Relaxed structures from a DFT study of Ir(MeCp)(chd) adsorbed on Ir(111) precovered with 3.7 NH per nm²

They can include metastable forms and reference structures, such as a clean host or a free molecule. Learned potentials proposed many of the starting structures, and made any amorphous part.

A slab (C12H21Ir151N6), relaxed in rev-vdW-DF2 with the first 100 atoms held:
190
Lattice="13.643 0 0 -6.8215 11.8152 0 0 0 32.5" pbc="T T F"
Ir 1.364 0.788 6
Ir 4.093 0.788 6
Ir 6.821 0.788 6
Ir 9.55 0.788 6
Ir 12.279 0.788 6
Ir 0 3.151 6
Ir 2.729 3.151 6
Ir 5.457 3.151 6
Ir 8.186 3.151 6
Ir 10.914 3.151 6
Ir -1.364 5.514 6
Ir 1.364 5.514 6
Ir 4.093 5.514 6
Ir 6.822 5.514 6
Ir 9.55 5.514 6
Ir -2.729 7.877 6
Ir 0 7.877 6
Ir 2.729 7.877 6
Ir 5.457 7.877 6
Ir 8.186 7.877 6
Ir -4.093 10.24 6
Ir -1.364 10.24 6
Ir 1.364 10.24 6
Ir 4.093 10.24 6
Ir 6.822 10.24 6
Ir 0 0 8.228
Ir 2.729 0 8.228
Ir 5.457 0 8.228
Ir 8.186 0 8.228
Ir 10.914 0 8.228
Ir -1.364 2.363 8.228
Ir 1.364 2.363 8.228
Ir 4.093 2.363 8.228
Ir 6.822 2.363 8.228
Ir 9.55 2.363 8.228
Ir -2.729 4.726 8.228
Ir 0 4.726 8.228
Ir 2.729 4.726 8.228
Ir 5.457 4.726 8.228
Ir 8.186 4.726 8.228
Ir -4.093 7.089 8.228
Ir -1.364 7.089 8.228
Ir 1.364 7.089 8.228
Ir 4.093 7.089 8.228
Ir 6.821 7.089 8.228
Ir -5.457 9.452 8.228
Ir -2.729 9.452 8.228
Ir 0 9.452 8.228
Ir 2.729 9.452 8.228
Ir 5.457 9.452 8.228
Ir 0 1.575 10.456
Ir 2.729 1.575 10.456
Ir 5.457 1.575 10.456
Ir 8.186 1.575 10.456
Ir 10.914 1.575 10.456
Ir -1.364 3.938 10.456
Ir 1.364 3.938 10.456
Ir 4.093 3.938 10.456
Ir 6.822 3.938 10.456
Ir 9.55 3.938 10.456
Ir -2.729 6.301 10.456
Ir 0 6.301 10.456
Ir 2.729 6.301 10.456
Ir 5.457 6.301 10.456
Ir 8.186 6.301 10.456
Ir -4.093 8.665 10.456
Ir -1.364 8.665 10.456
Ir 1.364 8.665 10.456
Ir 4.093 8.665 10.456
Ir 6.821 8.665 10.456
Ir -5.457 11.027 10.456
Ir -2.729 11.027 10.456
Ir 0 11.027 10.456
Ir 2.729 11.027 10.456
Ir 5.457 11.027 10.456
Ir 1.364 0.788 12.684
Ir 4.093 0.788 12.684
Ir 6.821 0.788 12.684
Ir 9.55 0.788 12.684
Ir 12.279 0.788 12.684
Ir 0 3.151 12.684
Ir 2.729 3.151 12.684
Ir 5.457 3.151 12.684
Ir 8.186 3.151 12.684
Ir 10.914 3.151 12.684
Ir -1.364 5.514 12.684
Ir 1.364 5.514 12.684
Ir 4.093 5.514 12.684
Ir 6.822 5.514 12.684
Ir 9.55 5.514 12.684
Ir -2.729 7.877 12.684
Ir 0 7.877 12.684
Ir 2.729 7.877 12.684
Ir 5.457 7.877 12.684
Ir 8.186 7.877 12.684
Ir -4.093 10.24 12.684
Ir -1.364 10.24 12.684
Ir 1.364 10.24 12.684
Ir 4.093 10.24 12.684
Ir 6.822 10.24 12.684
Ir 2.732 0 14.907
Ir 5.455 0.001 14.862
Ir 8.186 0.003 14.909
Ir 10.912 0.002 14.87
Ir 1.368 2.363 14.878
Ir 4.095 2.356 14.926
Ir 6.808 2.362 14.917
Ir 9.553 2.367 14.907
Ir 12.281 2.351 14.91
Ir 0.004 4.733 14.906
Ir 2.737 4.728 14.913
Ir 5.459 4.729 14.861
Ir 8.183 4.729 14.907
Ir 10.911 4.727 14.889
Ir -1.365 7.08 14.901
Ir 1.364 7.088 14.867
Ir 4.093 7.082 14.908
Ir 6.827 7.081 14.914
Ir 9.548 7.089 14.896
Ir 2.73 9.45 14.905
Ir -5.459 9.456 14.896
Ir -2.724 9.459 14.899
Ir 0.001 9.45 14.908
Ir 5.454 9.457 14.897
Ir 6.816 11.814 14.902
Ir 5.444 1.562 17.128
Ir 8.193 1.629 17.069
Ir 10.922 1.631 17.133
Ir -1.321 3.911 17.08
Ir 1.364 3.957 17.073
Ir 2.731 6.302 17.148
Ir -1.412 8.632 17.057
Ir 4.131 8.648 17.066
Ir -4.101 8.726 17.076
Ir 6.825 8.676 17.074
Ir -0.007 1.603 17.154
Ir 2.727 1.611 17.167
Ir 4.043 3.918 17.152
Ir 6.828 3.907 17.163
Ir 9.547 3.918 17.17
Ir -2.692 6.32 17.179
Ir -0.06 6.276 17.161
Ir 8.191 6.348 17.165
Ir 5.459 6.353 17.153
Ir 1.36 8.719 17.171
Ir -5.467 10.998 17.174
Ir -2.728 10.988 17.165
Ir 0.046 10.999 17.171
Ir 2.678 11 17.168
Ir 5.461 10.995 17.175
N 10.884 0.024 18.357
N 1.359 0.793 18.398
N 5.444 4.736 18.361
N 9.56 5.526 18.398
N 1.336 7.098 18.366
N -1.346 11.8 18.385
H 10.86 0.1 19.396
H 1.337 0.782 19.424
H 5.438 4.744 19.385
H 9.561 5.526 19.423
H 1.334 7.099 19.391
H -1.337 11.804 19.41
H 8.446 1.425 19.516
H 12.622 1.426 19.615
H 1.838 10.961 19.879
H -1.946 3.952 20.157
C 8.17 1.161 20.563
C 12.644 1.387 20.703
H 7.11 1.464 20.667
C 1.549 11.476 20.811
H -0.417 4.438 20.904
C -1.381 3.938 21.101
H 0.606 10.992 21.137
H 6.258 11.039 21.171
H 9.071 3.043 21.303
C 12.915 0.239 21.529
C 9.031 1.967 21.516
C -1.159 2.533 21.564
H -1.925 4.529 21.853
C 2.61 11.268 21.88
Ir 10.902 1.037 22.001
H 2.991 10.244 21.963
C 12.964 0.677 22.892
C 9.074 1.591 22.916
C -0.947 2.082 22.912
C 9.311 0.188 23.118
H 9.055 2.3 23.746
H 13.147 0.047 23.759
H -1.003 2.707 23.8
H 2.665 11.583 24.11

A slab (C12H21Ir151N6), relaxed in rev-vdW-DF2 with the first 100 atoms held:
190
Lattice="13.643 0 0 -6.8215 11.8152 0 0 0 32.5" pbc="T T F"
Ir 1.364 0.788 6
Ir 4.093 0.788 6
Ir 6.821 0.788 6
Ir 9.55 0.788 6
Ir 12.279 0.788 6
Ir 0 3.151 6
Ir 2.729 3.151 6
Ir 5.457 3.151 6
Ir 8.186 3.151 6
Ir 10.914 3.151 6
Ir -1.364 5.514 6
Ir 1.364 5.514 6
Ir 4.093 5.514 6
Ir 6.822 5.514 6
Ir 9.55 5.514 6
Ir -2.729 7.877 6
Ir 0 7.877 6
Ir 2.729 7.877 6
Ir 5.457 7.877 6
Ir 8.186 7.877 6
Ir -4.093 10.24 6
Ir -1.364 10.24 6
Ir 1.364 10.24 6
Ir 4.093 10.24 6
Ir 6.822 10.24 6
Ir 0 0 8.228
Ir 2.729 0 8.228
Ir 5.457 0 8.228
Ir 8.186 0 8.228
Ir 10.914 0 8.228
Ir -1.364 2.363 8.228
Ir 1.364 2.363 8.228
Ir 4.093 2.363 8.228
Ir 6.822 2.363 8.228
Ir 9.55 2.363 8.228
Ir -2.729 4.726 8.228
Ir 0 4.726 8.228
Ir 2.729 4.726 8.228
Ir 5.457 4.726 8.228
Ir 8.186 4.726 8.228
Ir -4.093 7.089 8.228
Ir -1.364 7.089 8.228
Ir 1.364 7.089 8.228
Ir 4.093 7.089 8.228
Ir 6.821 7.089 8.228
Ir -5.457 9.452 8.228
Ir -2.729 9.452 8.228
Ir 0 9.452 8.228
Ir 2.729 9.452 8.228
Ir 5.457 9.452 8.228
Ir 0 1.575 10.456
Ir 2.729 1.575 10.456
Ir 5.457 1.575 10.456
Ir 8.186 1.575 10.456
Ir 10.914 1.575 10.456
Ir -1.364 3.938 10.456
Ir 1.364 3.938 10.456
Ir 4.093 3.938 10.456
Ir 6.822 3.938 10.456
Ir 9.55 3.938 10.456
Ir -2.729 6.301 10.456
Ir 0 6.301 10.456
Ir 2.729 6.301 10.456
Ir 5.457 6.301 10.456
Ir 8.186 6.301 10.456
Ir -4.093 8.665 10.456
Ir -1.364 8.665 10.456
Ir 1.364 8.665 10.456
Ir 4.093 8.665 10.456
Ir 6.821 8.665 10.456
Ir -5.457 11.027 10.456
Ir -2.729 11.027 10.456
Ir 0 11.027 10.456
Ir 2.729 11.027 10.456
Ir 5.457 11.027 10.456
Ir 1.364 0.788 12.684
Ir 4.093 0.788 12.684
Ir 6.821 0.788 12.684
Ir 9.55 0.788 12.684
Ir 12.279 0.788 12.684
Ir 0 3.151 12.684
Ir 2.729 3.151 12.684
Ir 5.457 3.151 12.684
Ir 8.186 3.151 12.684
Ir 10.914 3.151 12.684
Ir -1.364 5.514 12.684
Ir 1.364 5.514 12.684
Ir 4.093 5.514 12.684
Ir 6.822 5.514 12.684
Ir 9.55 5.514 12.684
Ir -2.729 7.877 12.684
Ir 0 7.877 12.684
Ir 2.729 7.877 12.684
Ir 5.457 7.877 12.684
Ir 8.186 7.877 12.684
Ir -4.093 10.24 12.684
Ir -1.364 10.24 12.684
Ir 1.364 10.24 12.684
Ir 4.093 10.24 12.684
Ir 6.822 10.24 12.684
Ir 2.732 0.001 14.905
Ir 5.457 0.002 14.863
Ir 8.187 0.003 14.911
Ir 10.911 0.002 14.87
Ir 13.639 0.001 14.898
Ir 1.366 2.363 14.88
Ir 4.096 2.356 14.926
Ir 6.807 2.361 14.916
Ir 9.555 2.365 14.907
Ir 12.279 2.351 14.911
Ir 0.004 4.733 14.907
Ir 2.737 4.727 14.914
Ir 5.46 4.728 14.861
Ir 8.183 4.728 14.907
Ir 10.911 4.726 14.891
Ir -1.364 7.08 14.9
Ir 1.364 7.089 14.869
Ir 4.092 7.081 14.907
Ir 6.827 7.079 14.911
Ir 9.549 7.088 14.894
Ir -5.459 9.454 14.893
Ir -2.723 9.459 14.899
Ir 0.001 9.452 14.91
Ir 2.73 9.452 14.907
Ir 5.454 9.454 14.895
Ir 5.446 1.56 17.131
Ir 8.192 1.629 17.067
Ir 10.924 1.633 17.144
Ir -1.32 3.909 17.081
Ir 1.365 3.956 17.073
Ir 2.732 6.301 17.147
Ir -1.412 8.631 17.057
Ir 4.133 8.646 17.066
Ir -4.101 8.726 17.073
Ir 6.827 8.673 17.071
Ir -0.012 1.606 17.165
Ir 2.725 1.608 17.169
Ir 4.042 3.916 17.153
Ir 6.829 3.904 17.164
Ir 9.545 3.915 17.17
Ir -2.692 6.322 17.178
Ir -0.06 6.275 17.159
Ir 8.191 6.349 17.166
Ir 5.46 6.353 17.152
Ir 1.361 8.718 17.173
Ir -5.464 11 17.165
Ir -2.726 10.989 17.159
Ir 0.051 10.999 17.183
Ir 2.676 11.001 17.179
Ir 5.467 10.991 17.155
N 10.904 0.014 18.351
N 1.35 0.79 18.392
N 5.445 4.735 18.359
N 9.561 5.524 18.395
N 1.337 7.095 18.364
N -1.347 11.796 18.389
H 10.938 0.027 19.377
H 1.336 0.763 19.431
H 5.443 4.742 19.384
H 9.565 5.515 19.419
H 1.334 7.091 19.389
H -1.341 11.804 19.415
H -4.091 9.813 19.9
H -0.705 1.404 20.024
H 6.603 10.712 19.973
H 3.357 0.754 20.077
C 12.929 0.779 20.923
H -2.682 9.403 20.893
C -3.736 9.725 20.938
C 6.315 11.159 20.933
C 3.139 0.527 21.121
H 4.458 10.123 21.34
H -4.315 8.933 21.434
C -3.862 11.022 21.673
C 5.451 10.27 21.81
H 5.91 9.27 21.861
Ir 1.054 0.323 22.038
H 3.083 2.564 22.067
C 12.841 1.348 22.237
C 3.009 1.485 22.175
H -0.852 2.426 22.398
C -4.09 11.175 23.081
C 5.322 10.892 23.211
C 12.959 0.358 23.284
C 2.74 0.772 23.386
H 4.267 11.112 23.457
H -4.226 10.363 23.79
H 5.681 10.193 23.983
H 13.112 0.75 24.295
H 2.6 1.211 24.37

A slab (C12H21Ir151N6), relaxed in rev-vdW-DF2 with the first 100 atoms held:
190
Lattice="13.643 0 0 -6.8215 11.8152 0 0 0 32.5" pbc="T T F"
Ir 1.364 0.788 6
Ir 4.093 0.788 6
Ir 6.821 0.788 6
Ir 9.55 0.788 6
Ir 12.279 0.788 6
Ir 0 3.151 6
Ir 2.729 3.151 6
Ir 5.457 3.151 6
Ir 8.186 3.151 6
Ir 10.914 3.151 6
Ir -1.364 5.514 6
Ir 1.364 5.514 6
Ir 4.093 5.514 6
Ir 6.822 5.514 6
Ir 9.55 5.514 6
Ir -2.729 7.877 6
Ir 0 7.877 6
Ir 2.729 7.877 6
Ir 5.457 7.877 6
Ir 8.186 7.877 6
Ir -4.093 10.24 6
Ir -1.364 10.24 6
Ir 1.364 10.24 6
Ir 4.093 10.24 6
Ir 6.822 10.24 6
Ir 0 0 8.228
Ir 2.729 0 8.228
Ir 5.457 0 8.228
Ir 8.186 0 8.228
Ir 10.914 0 8.228
Ir -1.364 2.363 8.228
Ir 1.364 2.363 8.228
Ir 4.093 2.363 8.228
Ir 6.822 2.363 8.228
Ir 9.55 2.363 8.228
Ir -2.729 4.726 8.228
Ir 0 4.726 8.228
Ir 2.729 4.726 8.228
Ir 5.457 4.726 8.228
Ir 8.186 4.726 8.228
Ir -4.093 7.089 8.228
Ir -1.364 7.089 8.228
Ir 1.364 7.089 8.228
Ir 4.093 7.089 8.228
Ir 6.821 7.089 8.228
Ir -5.457 9.452 8.228
Ir -2.729 9.452 8.228
Ir 0 9.452 8.228
Ir 2.729 9.452 8.228
Ir 5.457 9.452 8.228
Ir 0 1.575 10.456
Ir 2.729 1.575 10.456
Ir 5.457 1.575 10.456
Ir 8.186 1.575 10.456
Ir 10.914 1.575 10.456
Ir -1.364 3.938 10.456
Ir 1.364 3.938 10.456
Ir 4.093 3.938 10.456
Ir 6.822 3.938 10.456
Ir 9.55 3.938 10.456
Ir -2.729 6.301 10.456
Ir 0 6.301 10.456
Ir 2.729 6.301 10.456
Ir 5.457 6.301 10.456
Ir 8.186 6.301 10.456
Ir -4.093 8.665 10.456
Ir -1.364 8.665 10.456
Ir 1.364 8.665 10.456
Ir 4.093 8.665 10.456
Ir 6.821 8.665 10.456
Ir -5.457 11.027 10.456
Ir -2.729 11.027 10.456
Ir 0 11.027 10.456
Ir 2.729 11.027 10.456
Ir 5.457 11.027 10.456
Ir 1.364 0.788 12.684
Ir 4.093 0.788 12.684
Ir 6.821 0.788 12.684
Ir 9.55 0.788 12.684
Ir 12.279 0.788 12.684
Ir 0 3.151 12.684
Ir 2.729 3.151 12.684
Ir 5.457 3.151 12.684
Ir 8.186 3.151 12.684
Ir 10.914 3.151 12.684
Ir -1.364 5.514 12.684
Ir 1.364 5.514 12.684
Ir 4.093 5.514 12.684
Ir 6.822 5.514 12.684
Ir 9.55 5.514 12.684
Ir -2.729 7.877 12.684
Ir 0 7.877 12.684
Ir 2.729 7.877 12.684
Ir 5.457 7.877 12.684
Ir 8.186 7.877 12.684
Ir -4.093 10.24 12.684
Ir -1.364 10.24 12.684
Ir 1.364 10.24 12.684
Ir 4.093 10.24 12.684
Ir 6.822 10.24 12.684
Ir 8.186 0.003 14.939
Ir 10.904 0 14.908
Ir 1.363 2.362 14.886
Ir 4.105 2.352 14.904
Ir 6.831 2.363 14.927
Ir 9.546 2.365 14.86
Ir 12.267 2.359 14.902
Ir -2.728 4.729 14.915
Ir -0.007 4.737 14.893
Ir 2.736 4.727 14.882
Ir 5.465 4.727 14.891
Ir 8.19 4.725 14.899
Ir -1.369 7.094 14.858
Ir 1.364 7.098 14.918
Ir 4.096 7.093 14.911
Ir 6.825 7.093 14.905
Ir 9.545 7.091 14.928
Ir -2.728 9.448 14.939
Ir 5.455 9.448 14.914
Ir 8.187 9.446 14.859
Ir 0.002 9.45 14.934
Ir 2.724 9.455 14.855
Ir -6.815 11.807 14.895
Ir -4.087 11.802 14.914
Ir -1.362 11.812 14.854
Ir 0.005 1.576 17.083
Ir 2.695 1.595 17.07
Ir 8.196 1.59 17.127
Ir -1.323 3.924 17.062
Ir 4.047 3.905 17.08
Ir 1.363 3.952 17.065
Ir 2.74 6.255 17.067
Ir -1.359 8.649 17.131
Ir -4.104 8.666 17.138
Ir 1.368 8.663 17.139
Ir -2.727 11.039 17.141
Ir -0.004 11.03 17.144
Ir 2.736 11.019 17.141
Ir 5.462 11.066 17.062
Ir 10.96 1.544 17.168
Ir 5.455 1.633 17.16
Ir 6.772 3.922 17.17
Ir 9.591 3.954 17.175
Ir -2.779 6.276 17.162
Ir 0.058 6.262 17.175
Ir 5.423 6.322 17.181
Ir 8.21 6.265 17.165
Ir 4.145 8.625 17.164
Ir 6.785 8.687 17.165
Ir -5.446 11.081 17.16
N 5.456 0.034 18.393
N 9.578 2.354 18.393
N 6.801 5.512 18.409
N -1.361 7.051 18.373
N 2.763 9.426 18.386
N -5.468 9.473 18.387
H 5.463 0.037 19.417
H 9.567 2.34 19.417
H 6.8 5.515 19.433
H -1.369 7.061 19.397
H 2.766 9.42 19.41
H -5.458 9.469 19.411
H 3.746 3.721 19.665
H 13.054 0.822 19.94
C 0.04 1.697 20.088
H -1.435 3.398 20.063
C -0.411 3.052 20.187
H 2.095 0.81 20.332
C 1.454 1.69 20.349
C 1.909 3.045 20.541
C 0.728 3.875 20.465
H 0.726 4.96 20.553
C 3.318 3.513 20.67
H 3.951 2.751 21.149
H 3.378 4.441 21.256
Ir 0.55 2.508 22.188
H 1.723 0.353 23.557
H 12.851 0.568 23.802
C 1.319 1.338 23.812
H 0.119 4.794 23.753
C -0.121 1.423 23.894
H -1.675 3.004 23.916
C 0.444 3.761 23.92
C -0.609 2.772 23.954
H 3.227 2.141 24.377
H 2.443 4.317 24.462
C 2.189 2.165 24.744
C 1.669 3.612 24.805
H 2.204 1.704 25.75
H 1.421 3.905 25.842

A slab (C12H21Ir151N6), relaxed in rev-vdW-DF2 with the first 100 atoms held:
190
Lattice="13.643 0 0 -6.8215 11.8152 0 0 0 32.5" pbc="T T F"
Ir 1.364 0.788 6
Ir 4.093 0.788 6
Ir 6.821 0.788 6
Ir 9.55 0.788 6
Ir 12.279 0.788 6
Ir 0 3.151 6
Ir 2.729 3.151 6
Ir 5.457 3.151 6
Ir 8.186 3.151 6
Ir 10.914 3.151 6
Ir -1.364 5.514 6
Ir 1.364 5.514 6
Ir 4.093 5.514 6
Ir 6.822 5.514 6
Ir 9.55 5.514 6
Ir -2.729 7.877 6
Ir 0 7.877 6
Ir 2.729 7.877 6
Ir 5.457 7.877 6
Ir 8.186 7.877 6
Ir -4.093 10.24 6
Ir -1.364 10.24 6
Ir 1.364 10.24 6
Ir 4.093 10.24 6
Ir 6.822 10.24 6
Ir 0 0 8.228
Ir 2.729 0 8.228
Ir 5.457 0 8.228
Ir 8.186 0 8.228
Ir 10.914 0 8.228
Ir -1.364 2.363 8.228
Ir 1.364 2.363 8.228
Ir 4.093 2.363 8.228
Ir 6.822 2.363 8.228
Ir 9.55 2.363 8.228
Ir -2.729 4.726 8.228
Ir 0 4.726 8.228
Ir 2.729 4.726 8.228
Ir 5.457 4.726 8.228
Ir 8.186 4.726 8.228
Ir -4.093 7.089 8.228
Ir -1.364 7.089 8.228
Ir 1.364 7.089 8.228
Ir 4.093 7.089 8.228
Ir 6.821 7.089 8.228
Ir -5.457 9.452 8.228
Ir -2.729 9.452 8.228
Ir 0 9.452 8.228
Ir 2.729 9.452 8.228
Ir 5.457 9.452 8.228
Ir 0 1.575 10.456
Ir 2.729 1.575 10.456
Ir 5.457 1.575 10.456
Ir 8.186 1.575 10.456
Ir 10.914 1.575 10.456
Ir -1.364 3.938 10.456
Ir 1.364 3.938 10.456
Ir 4.093 3.938 10.456
Ir 6.822 3.938 10.456
Ir 9.55 3.938 10.456
Ir -2.729 6.301 10.456
Ir 0 6.301 10.456
Ir 2.729 6.301 10.456
Ir 5.457 6.301 10.456
Ir 8.186 6.301 10.456
Ir -4.093 8.665 10.456
Ir -1.364 8.665 10.456
Ir 1.364 8.665 10.456
Ir 4.093 8.665 10.456
Ir 6.821 8.665 10.456
Ir -5.457 11.027 10.456
Ir -2.729 11.027 10.456
Ir 0 11.027 10.456
Ir 2.729 11.027 10.456
Ir 5.457 11.027 10.456
Ir 1.364 0.788 12.684
Ir 4.093 0.788 12.684
Ir 6.821 0.788 12.684
Ir 9.55 0.788 12.684
Ir 12.279 0.788 12.684
Ir 0 3.151 12.684
Ir 2.729 3.151 12.684
Ir 5.457 3.151 12.684
Ir 8.186 3.151 12.684
Ir 10.914 3.151 12.684
Ir -1.364 5.514 12.684
Ir 1.364 5.514 12.684
Ir 4.093 5.514 12.684
Ir 6.822 5.514 12.684
Ir 9.55 5.514 12.684
Ir -2.729 7.877 12.684
Ir 0 7.877 12.684
Ir 2.729 7.877 12.684
Ir 5.457 7.877 12.684
Ir 8.186 7.877 12.684
Ir -4.093 10.24 12.684
Ir -1.364 10.24 12.684
Ir 1.364 10.24 12.684
Ir 4.093 10.24 12.684
Ir 6.822 10.24 12.684
Ir 2.731 0 14.905
Ir 5.456 0.001 14.863
Ir 8.187 0.003 14.911
Ir 10.911 0.002 14.871
Ir 12.28 2.349 14.915
Ir 1.366 2.362 14.882
Ir 4.095 2.354 14.928
Ir 6.808 2.361 14.914
Ir 9.556 2.365 14.908
Ir 0.003 4.732 14.903
Ir 2.737 4.727 14.913
Ir 5.46 4.728 14.859
Ir 8.183 4.728 14.906
Ir 10.91 4.727 14.889
Ir -1.367 7.082 14.898
Ir 1.364 7.089 14.868
Ir 4.093 7.083 14.905
Ir 6.827 7.08 14.912
Ir 9.547 7.089 14.894
Ir -5.459 9.456 14.897
Ir -2.724 9.46 14.899
Ir 0.001 9.452 14.911
Ir 2.729 9.451 14.907
Ir 5.455 9.456 14.896
Ir 6.817 11.814 14.899
Ir 5.446 1.561 17.129
Ir 8.192 1.629 17.066
Ir 10.923 1.632 17.146
Ir -1.325 3.912 17.076
Ir 4.048 3.918 17.147
Ir 1.364 3.958 17.072
Ir 2.734 6.3 17.143
Ir -1.412 8.632 17.057
Ir 4.132 8.647 17.066
Ir -4.1 8.726 17.076
Ir 6.826 8.672 17.072
Ir -0.013 1.604 17.167
Ir 2.725 1.61 17.168
Ir 6.831 3.903 17.163
Ir 9.545 3.915 17.17
Ir -2.691 6.321 17.178
Ir -0.063 6.275 17.15
Ir 8.192 6.348 17.164
Ir 5.46 6.353 17.152
Ir 1.361 8.72 17.178
Ir -5.465 11.002 17.169
Ir -2.73 10.988 17.163
Ir 0.05 11 17.182
Ir 2.677 11.001 17.176
Ir 5.468 10.991 17.162
N 10.902 0.013 18.355
N 1.354 0.793 18.407
N 5.449 4.734 18.357
N 9.56 5.524 18.395
N 1.334 7.089 18.353
N -1.351 11.799 18.386
H 10.903 0.021 19.38
H 1.348 0.759 19.431
H 5.448 4.747 19.382
H 9.556 5.52 19.419
H 1.311 7.04 19.38
H -1.351 11.803 19.411
H -0.184 3.358 19.976
H 2.525 3.401 20.062
H 3.991 6.44 20.305
C 0.427 4.145 20.411
C 1.862 4.163 20.472
C -0.053 5.337 21.03
C 2.296 5.382 21.109
H -1.095 5.623 21.147
C 3.697 5.894 21.22
H 4.403 5.063 21.375
C 1.084 6.091 21.477
H 1.052 7.052 21.989
H 3.803 6.58 22.072
Ir 1.185 4.185 22.569
H 2.42 1.686 22.838
H -0.031 1.774 23.512
C 2.104 2.497 23.505
C 0.691 2.534 23.817
H 4.11 3 24.079
C 0.289 3.756 24.451
C 3.126 2.888 24.559
C 1.385 4.683 24.64
H -0.757 3.985 24.662
H 1.099 5.702 24.922
H 3.462 4.981 25.091
C 2.697 4.201 25.236
H 3.232 2.073 25.299
H 2.588 4.072 26.328
